Relaxed structures from a DFT study of Li on Ru's site at the I1 stacking fault on (0001) in Ru (P63/mmc)

They can include metastable forms and reference structures, such as a clean host or a free molecule. Learned potentials proposed many of the starting structures, and made any amorphous part.

A guest at one site (LiRu131), relaxed in r2SCAN:
132
Lattice="8.1128 -4.6839 0 0 9.3679 0 -1.3521 0.7807 23.4827" pbc="T T T"
Ru 6.769 -3.908 2.107
Ru 2.71 -1.564 2.105
Ru 5.416 -1.566 2.107
Ru 1.358 0.777 2.122
Ru 4.062 0.777 2.105
Ru 6.768 0.777 2.111
Ru 0.008 3.118 2.107
Ru 2.711 3.118 2.104
Ru 5.414 3.118 2.109
Ru 1.358 5.462 2.109
Ru 4.063 5.46 2.111
Ru 0.007 7.803 2.104
Ru 4.062 -2.345 4.247
Ru 2.711 -0.004 4.245
Ru 5.414 -0.003 4.247
Ru 1.358 2.34 4.247
Ru 6.766 2.338 4.247
Ru 0.006 4.681 4.245
Ru 2.71 4.681 4.247
Ru 5.414 4.68 4.245
Ru 0.005 9.364 4.247
Ru 6.766 -2.345 4.255
Ru 4.062 2.339 4.259
Ru 1.358 7.023 4.259
Ru 6.769 -3.909 6.377
Ru 2.711 -1.562 6.378
Ru 5.416 -1.566 6.386
Ru 1.359 0.777 6.387
Ru 4.06 0.775 6.378
Ru 6.767 0.777 6.381
Ru 0.009 3.118 6.377
Ru 2.706 3.119 6.377
Ru 5.412 3.118 6.388
Ru 1.358 5.464 6.388
Ru 4.063 5.461 6.381
Ru 0.005 7.807 6.377
Ru 6.776 -2.351 8.498
Ru 4.063 -2.343 8.483
Ru 0.011 0.001 8.48
Ru 2.7 0.002 8.478
Ru 5.413 -0.005 8.483
Ru 1.357 2.332 8.48
Ru 4.049 2.334 8.498
Ru 6.763 2.34 8.482
Ru 0.006 4.682 8.481
Ru 2.707 4.683 8.482
Ru 5.413 4.679 8.481
Ru 1.355 7.036 8.498
Ru 5.409 -1.561 10.656
Li 1.352 0.781 10.656
Ru 4.101 0.783 10.659
Ru 6.759 0.778 10.656
Ru 5.409 3.123 10.656
Ru -0.021 3.162 10.654
Ru 2.729 3.166 10.656
Ru 1.352 5.465 10.656
Ru 4.058 5.468 10.656
Ru 6.716 5.463 10.654
Ru -0.025 7.763 10.656
Ru 2.725 7.767 10.659
Ru 5.404 -3.118 12.829
Ru 1.347 -0.77 12.833
Ru 4.041 -0.772 12.815
Ru 6.754 -0.779 12.829
Ru 0.004 1.559 12.835
Ru 2.693 1.56 12.833
Ru 5.404 1.566 12.832
Ru 1.349 3.893 12.815
Ru 4.054 3.906 12.83
Ru 6.768 3.911 12.815
Ru -0.003 6.246 12.83
Ru 2.698 6.247 12.832
Ru 6.757 -3.897 14.935
Ru 2.695 -1.556 14.936
Ru 5.401 -1.557 14.927
Ru 1.345 0.785 14.926
Ru 4.048 0.786 14.936
Ru 6.754 0.784 14.932
Ru -0.007 3.123 14.935
Ru 2.7 3.122 14.936
Ru 5.406 3.127 14.925
Ru 1.346 5.465 14.925
Ru 4.05 5.468 14.932
Ru -0.002 7.811 14.936
Ru 5.403 -3.119 17.066
Ru 4.051 -0.778 17.058
Ru 6.755 -0.778 17.066
Ru -0.007 1.565 17.068
Ru 2.699 1.565 17.066
Ru 5.403 1.565 17.067
Ru 1.346 3.906 17.054
Ru 4.051 3.907 17.066
Ru 6.755 3.907 17.054
Ru -0.006 6.248 17.066
Ru 2.698 6.248 17.067
Ru 1.346 8.59 17.066
Ru 6.755 -3.9 19.208
Ru 2.696 -1.556 19.206
Ru 5.401 -1.557 19.206
Ru 1.346 0.784 19.191
Ru 4.048 0.785 19.206
Ru 6.754 0.785 19.202
Ru -0.006 3.126 19.208
Ru 2.697 3.127 19.209
Ru 5.403 3.127 19.204
Ru 1.346 5.467 19.204
Ru 4.049 5.468 19.202
Ru -0.007 7.811 19.209
Ru 5.406 -3.122 21.332
Ru 1.35 -0.779 21.337
Ru 4.054 -0.78 21.332
Ru 6.759 -0.779 21.332
Ru -0.001 1.562 21.34
Ru 2.702 1.563 21.337
Ru 5.406 1.562 21.334
Ru 1.351 3.904 21.331
Ru 4.054 3.904 21.333
Ru 6.759 3.904 21.331
Ru -0.002 6.247 21.333
Ru 2.703 6.247 21.334
Ru 2.706 -1.563 23.463
Ru 5.411 -1.562 23.464
Ru -1.35 0.779 23.459
Ru 1.353 0.78 23.456
Ru 4.058 0.78 23.463
Ru 0.002 3.121 23.459
Ru 2.706 3.122 23.464
Ru 5.411 3.122 23.463
Ru -1.351 5.463 23.461
Ru 1.354 5.463 23.463
Ru 4.058 5.464 23.461
Ru 0.002 7.806 23.464

A guest at one site (LiRu131), relaxed in r2SCAN:
132
Lattice="8.1128 -4.6839 0 0 9.3679 0 -1.3521 0.7807 23.4827" pbc="T T T"
Ru 6.77 -3.908 2.12
Ru 2.711 -1.565 2.105
Ru 5.415 -1.565 2.107
Ru 1.358 0.776 2.109
Ru 4.062 0.777 2.12
Ru 6.767 0.777 2.107
Ru 0.006 3.119 2.108
Ru 2.712 3.12 2.109
Ru 5.415 3.119 2.105
Ru 1.361 5.459 2.12
Ru 4.063 5.461 2.106
Ru 0.006 7.803 2.106
Ru 4.061 -2.346 4.247
Ru 6.766 -2.344 4.242
Ru 0.006 -0.004 4.241
Ru 2.71 -0.005 4.243
Ru 4.064 2.34 4.243
Ru 6.766 2.34 4.247
Ru 0.005 4.681 4.242
Ru 2.711 4.681 4.241
Ru 5.412 -0.002 4.253
Ru 1.359 2.338 4.262
Ru 5.415 4.682 4.254
Ru 1.357 7.021 4.254
Ru 6.778 -3.9 6.386
Ru 5.411 -1.563 6.378
Ru 1.355 0.791 6.362
Ru 4.05 0.785 6.386
Ru 6.763 0.78 6.378
Ru 0.018 3.112 6.358
Ru 2.697 3.115 6.362
Ru 5.416 3.12 6.378
Ru 1.358 5.448 6.386
Ru 4.064 5.464 6.379
Ru 0.004 7.8 6.379
Ru 2.711 7.801 6.378
Ru 4.06 -2.343 8.486
Ru 6.761 -2.348 8.484
Ru 2.712 -0.004 8.487
Ru 5.413 -0.002 8.482
Ru 4.064 2.338 8.487
Ru 6.764 2.339 8.486
Ru 0.005 4.687 8.484
Ru 2.708 4.689 8.483
Ru 5.413 4.681 8.483
Ru 1.357 7.023 8.483
Ru -0.003 9.363 8.483
Li 1.357 2.339 8.552
Ru 6.782 -3.895 10.636
Ru 4.04 0.79 10.638
Ru 1.355 5.442 10.636
Ru 2.689 -1.553 10.659
Ru 5.423 -1.55 10.658
Ru 1.348 0.725 10.697
Ru 6.758 0.762 10.658
Ru -0.039 3.145 10.699
Ru 5.394 3.132 10.659
Ru 2.751 3.154 10.697
Ru 4.056 5.449 10.657
Ru 0.014 7.815 10.657
Ru 1.349 -0.775 12.814
Ru 4.056 -0.777 12.827
Ru 6.761 -0.781 12.812
Ru -0.004 1.562 12.823
Ru 2.7 1.564 12.822
Ru 5.405 1.56 12.827
Ru 1.349 3.906 12.823
Ru 4.05 3.904 12.814
Ru 6.754 3.908 12.828
Ru 0 6.25 12.827
Ru 2.697 6.248 12.828
Ru 5.405 6.243 12.827
Ru 6.758 -3.898 14.924
Ru 2.699 -1.558 14.932
Ru 5.404 -1.561 14.928
Ru 1.348 0.787 14.937
Ru 4.047 0.786 14.925
Ru 6.758 0.784 14.928
Ru -0.005 3.126 14.94
Ru 2.696 3.123 14.937
Ru 5.403 3.126 14.932
Ru 1.346 5.464 14.924
Ru 4.051 5.469 14.931
Ru -0.006 7.809 14.931
Ru 5.404 -3.12 17.07
Ru 1.345 -0.778 17.06
Ru 4.052 -0.776 17.067
Ru 6.756 -0.778 17.061
Ru -0.008 1.564 17.067
Ru 2.7 1.564 17.071
Ru 5.403 1.563 17.067
Ru 1.346 3.908 17.067
Ru 4.05 3.908 17.06
Ru 6.754 3.908 17.066
Ru -0.005 6.248 17.07
Ru 2.697 6.249 17.066
Ru 2.697 -1.557 19.205
Ru 5.402 -1.558 19.203
Ru 1.345 0.785 19.205
Ru 4.049 0.785 19.201
Ru 6.754 0.784 19.203
Ru -0.007 3.127 19.214
Ru 2.697 3.127 19.205
Ru 5.401 3.127 19.205
Ru 1.346 5.469 19.201
Ru 4.05 5.468 19.205
Ru 6.754 5.468 19.201
Ru -0.007 7.81 19.205
Ru 5.408 -3.122 21.336
Ru 1.35 -0.778 21.33
Ru 4.054 -0.779 21.335
Ru 6.759 -0.78 21.326
Ru -0.003 1.562 21.329
Ru 2.703 1.562 21.336
Ru 5.406 1.562 21.335
Ru 1.35 3.906 21.329
Ru 4.053 3.904 21.33
Ru 6.758 3.906 21.334
Ru -0.001 6.246 21.336
Ru 2.701 6.247 21.334
Ru 2.706 -1.563 23.463
Ru 5.412 -1.563 23.458
Ru -1.35 0.781 23.456
Ru 1.354 0.781 23.46
Ru 4.056 0.781 23.462
Ru 0.002 3.121 23.476
Ru 2.705 3.121 23.46
Ru 5.41 3.122 23.463
Ru -1.349 5.462 23.458
Ru 1.353 5.463 23.456
Ru 4.06 5.464 23.463
Ru 0.002 7.804 23.463

A guest at one site (LiRu131), relaxed in r2SCAN:
132
Lattice="8.1128 -4.6839 0 0 9.3679 0 -1.3521 0.7807 23.4827" pbc="T T T"
Ru 2.713 -1.567 2.107
Ru 5.416 -1.566 2.113
Ru 1.359 0.777 2.124
Ru 4.066 0.776 2.107
Ru 6.768 0.776 2.107
Ru 0.007 3.122 2.107
Ru 2.712 3.121 2.105
Ru 5.414 3.118 2.113
Ru 1.359 5.463 2.113
Ru 4.064 5.46 2.107
Ru 6.765 5.459 2.107
Ru 0.006 7.801 2.105
Ru 4.065 -2.345 4.248
Ru 0.014 0.001 4.22
Ru 2.703 0.001 4.22
Ru 5.415 -0.006 4.248
Ru 1.358 2.33 4.22
Ru 6.764 2.338 4.248
Ru 0.007 4.683 4.248
Ru 2.71 4.683 4.248
Ru 5.413 4.678 4.248
Ru 6.775 -2.35 4.258
Ru 4.052 2.334 4.258
Ru 1.357 7.033 4.258
Ru 6.767 -3.906 6.381
Ru 5.412 -1.563 6.381
Li 1.358 0.777 6.359
Ru 4.063 0.779 6.383
Ru 6.767 0.777 6.379
Ru 0.005 3.118 6.381
Ru 2.712 3.118 6.382
Ru 5.417 3.12 6.38
Ru 1.359 5.459 6.38
Ru 4.063 5.461 6.379
Ru 0.008 7.802 6.382
Ru 2.709 7.802 6.383
Ru 4.066 -2.344 8.487
Ru 6.77 -2.347 8.476
Ru 0.024 0.007 8.508
Ru 2.687 0.01 8.51
Ru 5.415 -0.007 8.487
Ru 1.358 2.318 8.508
Ru 4.055 2.337 8.476
Ru 6.762 2.338 8.486
Ru 0.006 4.685 8.486
Ru 2.708 4.685 8.486
Ru 5.411 4.678 8.486
Ru 1.355 7.03 8.476
Ru 1.353 0.78 10.646
Ru 5.417 3.129 10.65
Ru 1.351 5.454 10.65
Ru 2.72 -1.553 10.654
Ru 5.401 -1.557 10.653
Ru 4.056 0.763 10.654
Ru 6.762 0.782 10.657
Ru 0.014 3.137 10.658
Ru 2.69 3.133 10.657
Ru 6.756 5.445 10.658
Ru 4.056 5.463 10.657
Ru -0.016 7.813 10.657
Ru 5.406 -3.121 12.823
Ru 4.052 -0.778 12.825
Ru 6.758 -0.779 12.823
Ru -0.008 1.566 12.83
Ru 2.702 1.565 12.829
Ru 5.402 1.564 12.824
Ru 1.349 3.905 12.825
Ru 4.052 3.904 12.824
Ru 6.757 3.905 12.825
Ru -0.002 6.249 12.824
Ru 2.698 6.249 12.824
Ru 1.348 8.588 12.829
Ru 6.756 -3.897 14.934
Ru 5.405 -1.559 14.934
Ru 1.345 0.785 14.927
Ru 4.05 0.785 14.934
Ru 6.754 0.785 14.932
Ru -0.007 3.124 14.934
Ru 2.699 3.126 14.937
Ru 5.401 3.125 14.932
Ru 1.346 5.47 14.932
Ru 4.05 5.468 14.932
Ru -0.005 7.81 14.937
Ru 2.697 7.81 14.934
Ru 5.402 -3.119 17.065
Ru 1.346 -0.776 17.067
Ru 4.051 -0.777 17.064
Ru 6.754 -0.776 17.065
Ru -0.004 1.564 17.076
Ru 2.697 1.564 17.067
Ru 5.404 1.564 17.066
Ru 1.346 3.908 17.063
Ru 4.05 3.908 17.066
Ru 6.754 3.906 17.063
Ru -0.007 6.249 17.066
Ru 2.7 6.248 17.066
Ru 6.755 -3.899 19.202
Ru 2.696 -1.557 19.205
Ru 5.402 -1.557 19.206
Ru 1.345 0.785 19.2
Ru 4.049 0.786 19.205
Ru 6.754 0.785 19.206
Ru -0.007 3.125 19.202
Ru 2.698 3.126 19.207
Ru 5.401 3.126 19.204
Ru 1.345 5.469 19.204
Ru 4.049 5.468 19.206
Ru -0.006 7.81 19.207
Ru 5.407 -3.122 21.33
Ru 1.35 -0.777 21.332
Ru 4.055 -0.78 21.334
Ru 6.76 -0.779 21.33
Ru -0.002 1.562 21.346
Ru 2.7 1.562 21.332
Ru 5.407 1.563 21.336
Ru 1.35 3.904 21.329
Ru 4.053 3.905 21.336
Ru 6.759 3.905 21.329
Ru -0.003 6.247 21.336
Ru 2.702 6.246 21.336
Ru 2.706 -1.563 23.462
Ru 5.413 -1.564 23.47
Ru -1.351 0.78 23.463
Ru 1.354 0.78 23.463
Ru 4.059 0.78 23.462
Ru 0.002 3.122 23.463
Ru 2.705 3.12 23.471
Ru 5.41 3.121 23.462
Ru -1.35 5.463 23.462
Ru 1.355 5.464 23.462
Ru 4.058 5.464 23.462
Ru 0.003 7.807 23.471

A guest at one site (LiRu131), relaxed in r2SCAN:
132
Lattice="8.1128 -4.6839 0 0 9.3679 0 -1.3521 0.7807 23.4827" pbc="T T T"
Ru 6.764 -3.905 2.107
Ru 5.414 -1.565 2.107
Li 1.36 0.776 2.115
Ru 4.07 0.779 2.109
Ru 6.768 0.776 2.108
Ru 0.003 3.121 2.107
Ru 2.718 3.123 2.108
Ru 5.418 3.119 2.107
Ru 1.36 5.458 2.107
Ru 4.064 5.46 2.108
Ru 0.007 7.794 2.108
Ru 2.713 7.796 2.109
Ru 6.777 -2.351 4.236
Ru 4.066 -2.345 4.248
Ru 5.416 -0.006 4.248
Ru 4.053 2.333 4.236
Ru 6.765 2.338 4.247
Ru 0.008 4.682 4.248
Ru 2.71 4.682 4.247
Ru 5.414 4.678 4.248
Ru 1.358 7.034 4.236
Ru 0.013 -0.001 4.27
Ru 2.705 0 4.273
Ru 1.36 2.331 4.27
Ru 6.767 -3.906 6.382
Ru 5.417 -1.566 6.374
Ru 1.357 0.778 6.367
Ru 4.064 0.778 6.382
Ru 6.767 0.777 6.38
Ru 0.005 3.119 6.382
Ru 2.712 3.118 6.384
Ru 5.413 3.118 6.372
Ru 1.359 5.463 6.372
Ru 4.063 5.461 6.38
Ru 0.008 7.802 6.384
Ru 2.71 7.801 6.382
Ru 4.061 -2.344 8.486
Ru 6.767 -2.345 8.479
Ru 2.708 -0.002 8.487
Ru 5.413 -0.003 8.486
Ru 1.356 2.341 8.488
Ru 4.06 2.34 8.477
Ru 6.765 2.339 8.485
Ru 0.005 4.682 8.486
Ru 2.709 4.682 8.485
Ru 5.413 4.681 8.486
Ru 1.356 7.024 8.477
Ru 0.003 9.365 8.488
Ru 1.356 0.779 10.64
Ru 2.704 -1.557 10.66
Ru 5.411 -1.563 10.658
Ru 4.053 0.779 10.66
Ru 6.762 0.78 10.653
Ru 0.002 3.127 10.66
Ru 2.703 3.122 10.665
Ru 5.409 3.126 10.654
Ru 1.35 5.463 10.654
Ru 4.058 5.464 10.653
Ru 6.757 5.461 10.66
Ru 0 7.808 10.665
Ru 5.404 -3.12 12.826
Ru 4.053 -0.779 12.825
Ru 6.756 -0.778 12.826
Ru -0.003 1.563 12.833
Ru 2.7 1.566 12.827
Ru 5.404 1.563 12.827
Ru 1.349 3.906 12.824
Ru 4.051 3.906 12.827
Ru 6.757 3.904 12.824
Ru -0.005 6.249 12.827
Ru 2.701 6.248 12.827
Ru 1.346 8.589 12.827
Ru 6.756 -3.899 14.929
Ru 2.697 -1.558 14.933
Ru 5.403 -1.558 14.935
Ru 1.345 0.785 14.928
Ru 4.05 0.785 14.933
Ru 6.754 0.784 14.933
Ru -0.006 3.125 14.929
Ru 2.698 3.125 14.936
Ru 5.402 3.125 14.932
Ru 1.347 5.469 14.932
Ru 4.05 5.469 14.933
Ru -0.006 7.811 14.936
Ru 5.403 -3.12 17.062
Ru 1.345 -0.775 17.063
Ru 4.051 -0.777 17.065
Ru 6.755 -0.777 17.062
Ru -0.006 1.565 17.081
Ru 2.696 1.565 17.063
Ru 5.402 1.565 17.069
Ru 1.346 3.906 17.06
Ru 4.049 3.907 17.067
Ru 6.755 3.907 17.06
Ru 2.698 6.249 17.069
Ru -0.007 6.25 17.067
Ru 6.753 -3.899 19.205
Ru 2.696 -1.557 19.204
Ru 5.402 -1.557 19.214
Ru 1.345 0.785 19.205
Ru 4.049 0.786 19.204
Ru 6.753 0.785 19.204
Ru -0.007 3.127 19.205
Ru 2.696 3.126 19.216
Ru 5.401 3.126 19.203
Ru 1.345 5.469 19.203
Ru 4.048 5.469 19.204
Ru -0.007 7.813 19.216
Ru 1.35 -0.78 21.331
Ru 4.054 -0.779 21.34
Ru 6.759 -0.777 21.331
Ru -0.003 1.563 21.347
Ru 2.703 1.562 21.331
Ru 5.407 1.563 21.334
Ru 1.35 3.906 21.329
Ru 4.052 3.904 21.34
Ru 6.758 3.904 21.329
Ru -0.003 6.249 21.34
Ru 2.702 6.246 21.334
Ru 5.405 6.245 21.331
Ru -1.342 0.783 23.44
Ru 1.345 0.785 23.439
Ru 0.003 3.112 23.44
Ru 2.708 -1.562 23.461
Ru 5.42 -1.568 23.471
Ru 4.059 0.777 23.461
Ru 2.696 3.116 23.472
Ru 5.408 3.121 23.461
Ru -1.349 5.467 23.46
Ru 1.353 5.466 23.461
Ru 4.056 5.461 23.46
Ru 0.002 7.817 23.472

A guest at one site (LiRu131), relaxed in r2SCAN:
132
Lattice="8.1128 -4.6839 0 0 9.3679 0 -1.3521 0.7807 23.4827" pbc="T T T"
Ru 6.777 -3.913 2.132
Ru 2.703 -1.561 2.097
Ru 5.413 -1.566 2.108
Ru 1.351 0.773 2.133
Ru 4.065 0.779 2.109
Ru 6.769 0.774 2.109
Ru 0.008 3.108 2.097
Ru 2.714 3.119 2.109
Ru 5.425 3.123 2.097
Ru 1.358 5.458 2.109
Ru 4.063 5.463 2.108
Ru 0.006 7.811 2.133
Ru 4.062 -2.345 4.243
Ru 6.765 -2.345 4.249
Ru 0.007 -0.004 4.231
Ru 5.414 -0.003 4.248
Ru 4.064 2.339 4.241
Ru 0.006 4.679 4.241
Ru 2.71 4.681 4.248
Ru 5.414 4.682 4.249
Ru 2.713 -0.002 4.25
Ru 1.36 2.339 4.252
Ru 6.767 2.336 4.252
Ru 1.359 7.019 4.25
Ru 6.767 -3.907 6.379
Ru 2.711 -1.565 6.372
Ru 5.416 -1.564 6.38
Ru 1.359 0.777 6.379
Ru 4.064 0.776 6.38
Ru 6.766 0.777 6.38
Ru 0.006 3.117 6.37
Ru 2.71 3.12 6.38
Ru 5.416 3.12 6.37
Ru 1.36 5.461 6.38
Ru 4.063 5.46 6.38
Ru 0.007 7.803 6.379
Ru 4.06 -2.344 8.486
Ru 6.766 -2.347 8.488
Ru 0.004 -0.003 8.475
Ru 2.708 -0.001 8.488
Ru 5.413 -0.003 8.485
Ru 1.356 2.339 8.489
Ru 4.063 2.34 8.485
Ru 6.765 2.34 8.489
Ru 0.005 4.68 8.485
Ru 2.709 4.681 8.485
Ru 5.416 4.682 8.488
Ru 1.355 7.023 8.488
Ru 6.758 -3.902 10.673
Ru 2.707 -1.563 10.654
Ru 5.407 -1.566 10.655
Ru 1.354 0.787 10.66
Ru 4.054 0.781 10.656
Ru 6.762 0.787 10.655
Ru 0.004 3.121 10.654
Ru 2.7 3.118 10.655
Ru 5.412 3.12 10.654
Ru 1.35 5.466 10.656
Ru 4.059 5.468 10.655
Ru -0.004 7.801 10.66
Ru 5.407 -3.122 12.822
Ru 1.348 -0.778 12.827
Ru 4.052 -0.778 12.827
Ru 6.757 -0.777 12.828
Ru -0.004 1.564 12.824
Ru 2.699 1.563 12.826
Ru 5.404 1.563 12.827
Ru 1.348 3.907 12.827
Ru 4.051 3.905 12.828
Ru 6.756 3.905 12.824
Ru -0.004 6.249 12.826
Ru 2.7 6.248 12.827
Ru 6.755 -3.9 14.946
Ru 2.696 -1.557 14.934
Ru 5.404 -1.559 14.929
Ru 1.344 0.783 14.931
Ru 4.051 0.784 14.935
Ru 6.755 0.783 14.934
Ru -0.007 3.125 14.929
Ru 2.7 3.127 14.934
Ru 5.403 3.127 14.929
Ru 1.347 5.468 14.935
Ru 4.052 5.468 14.929
Ru -0.006 7.812 14.931
Ru 5.402 -3.119 17.066
Ru 1.345 -0.776 17.075
Ru 4.051 -0.777 17.065
Ru 6.755 -0.779 17.076
Ru -0.004 1.566 17.066
Ru 2.698 1.565 17.065
Ru 5.402 1.565 17.065
Ru 1.346 3.908 17.065
Ru 4.052 3.908 17.076
Ru 6.754 3.905 17.066
Ru -0.006 6.249 17.065
Ru 2.698 6.248 17.065
Ru 6.754 -3.899 19.218
Ru 2.695 -1.556 19.211
Ru 5.4 -1.555 19.202
Ru 1.346 0.785 19.202
Ru 4.049 0.785 19.204
Ru 6.753 0.783 19.211
Ru -0.006 3.128 19.202
Ru 2.698 3.128 19.211
Ru 5.401 3.125 19.202
Ru 1.344 5.469 19.204
Ru 4.047 5.469 19.202
Ru -0.006 7.81 19.202
Ru 5.416 -3.127 21.309
Ru 1.339 -0.773 21.346
Ru 4.05 -0.778 21.333
Ru 6.759 -0.79 21.344
Ru -0.012 1.559 21.31
Ru 2.703 1.565 21.333
Ru 5.406 1.56 21.332
Ru 1.352 3.906 21.332
Ru 4.064 3.909 21.344
Ru 6.756 3.915 21.31
Ru -0.004 6.245 21.333
Ru 2.699 6.25 21.333
Ru 2.708 -1.563 23.462
Ru 5.41 -1.557 23.46
Li -1.35 0.78 23.465
Ru 1.356 0.779 23.462
Ru 4.058 0.78 23.462
Ru 0.002 3.127 23.462
Ru 2.704 3.121 23.462
Ru 5.406 3.119 23.462
Ru -1.351 5.466 23.462
Ru 1.353 5.464 23.462
Ru 4.054 5.461 23.46
Ru 0.003 7.804 23.462
